Relaxed crystal structures

Y3ScS6 (R3), relaxed in r2SCAN:
{"group": "R3", "cell": {"a": 6.789, "c": 18.244}, "sites": [["Y", "3a", 0, 0, 0], ["Y", "3a", 0, 0, 0.2005], ["Y", "3a", 0, 0, 0.4975], ["Sc", "3a", 0, 0, 0.697], ["S", "9b", -0.0065, 0.7016, 0.603], ["S", "9b", -0.0216, 0.2983, 0.1002]]}
